Relaxed structures: P42/mnm GeO2(110) on F-43m InAs(110)

3 cells of GeO2(110) on 2 of InAs(110), with [1-10] along [001]; the film is strained by −0.2% and −2.2% in the plane and +0.2% along its normal. The learned potential PET-MAD placed the film on the substrate, for up to three pairs of terminations. DFT then relaxed up to 6 Å on each side of the interface, with the rest of the substrate held and the rest of the film rigid, and the same atoms of each slab alone.

The strained slab of P42/mnm GeO2(110) alone (36 Ge and 72 O atoms), relaxed in r2SCAN+rVV10:
108
Lattice="0 6.0877 0 -8.6093 0 0 0 0 32" pbc="T T F"
O -7.225 4.879 6.93
O -4.355 4.879 6.931
O -1.485 4.879 6.931
Ge -5.79 4.878 7.996
Ge -2.92 4.878 7.996
Ge -0.05 4.878 7.996
O -5.792 0.697 8.062
O -2.922 0.697 8.062
O -0.052 0.697 8.062
O -5.792 2.97 8.059
O -2.922 2.97 8.059
O -0.053 2.97 8.059
Ge -7.227 1.834 8.347
Ge -4.357 1.834 8.347
Ge -1.487 1.833 8.347
O -7.224 4.877 9.388
O -4.355 4.878 9.388
O -1.485 4.876 9.387
O -7.226 1.835 10.136
O -4.356 1.835 10.136
O -1.486 1.834 10.136
Ge -7.227 4.878 11.248
Ge -4.357 4.878 11.248
Ge -1.487 4.878 11.248
O -5.792 3.679 11.324
O -2.922 3.679 11.324
O -0.052 3.679 11.324
O -5.792 6.077 11.323
O -2.922 6.077 11.323
O -0.052 6.077 11.323
Ge -5.791 1.834 11.378
Ge -2.921 1.834 11.378
Ge -0.051 1.834 11.378
O -7.226 1.835 12.54
O -4.356 1.835 12.54
O -1.486 1.835 12.54
O -7.226 4.879 13.223
O -4.356 4.879 13.223
O -1.486 4.879 13.223
O -5.79 0.648 14.441
O -2.921 0.648 14.441
O -0.051 0.648 14.441
Ge -7.226 1.835 14.441
Ge -4.356 1.835 14.441
Ge -1.486 1.835 14.441
O -5.791 3.022 14.441
O -2.921 3.022 14.441
O -0.051 3.022 14.441
Ge -5.791 4.879 14.441
Ge -2.921 4.879 14.441
Ge -0.051 4.879 14.441
O -7.226 4.879 15.658
O -4.356 4.879 15.658
O -1.486 4.879 15.658
O -7.226 1.835 16.341
O -4.356 1.835 16.341
O -1.486 1.835 16.341
Ge -5.791 1.835 17.559
Ge -2.921 1.835 17.559
Ge -0.051 1.835 17.559
O -5.79 3.691 17.56
O -2.921 3.691 17.56
O -0.051 3.691 17.56
Ge -7.226 4.879 17.559
Ge -4.356 4.879 17.559
Ge -1.486 4.879 17.559
O -5.791 6.066 17.56
O -2.921 6.066 17.56
O -0.051 6.066 17.56
O -7.226 1.835 18.777
O -4.356 1.835 18.777
O -1.486 1.835 18.777
O -7.226 4.879 19.46
O -4.356 4.879 19.46
O -1.486 4.879 19.46
Ge -5.791 4.878 20.618
Ge -2.921 4.878 20.618
Ge -0.052 4.878 20.618
O -5.791 0.634 20.676
O -2.921 0.634 20.676
O -0.051 0.634 20.676
Ge -7.226 1.834 20.739
Ge -4.356 1.834 20.739
Ge -1.486 1.834 20.739
O -5.791 3.033 20.68
O -2.921 3.033 20.68
O -0.052 3.033 20.68
O -7.226 4.878 21.864
O -4.356 4.878 21.864
O -1.487 4.878 21.864
O -7.225 1.83 22.61
O -4.356 1.83 22.61
O -1.486 1.83 22.61
Ge -7.227 4.876 23.651
Ge -4.357 4.876 23.651
Ge -1.488 4.876 23.651
Ge -5.793 1.832 23.988
Ge -2.923 1.832 23.988
Ge -0.054 1.832 23.988
O -5.791 3.743 23.954
O -2.921 3.743 23.954
O -0.052 3.743 23.954
O -5.793 6.008 23.961
O -2.923 6.008 23.961
O -0.053 6.008 23.961
O -7.229 1.835 25.062
O -4.359 1.835 25.062
O -1.489 1.835 25.062
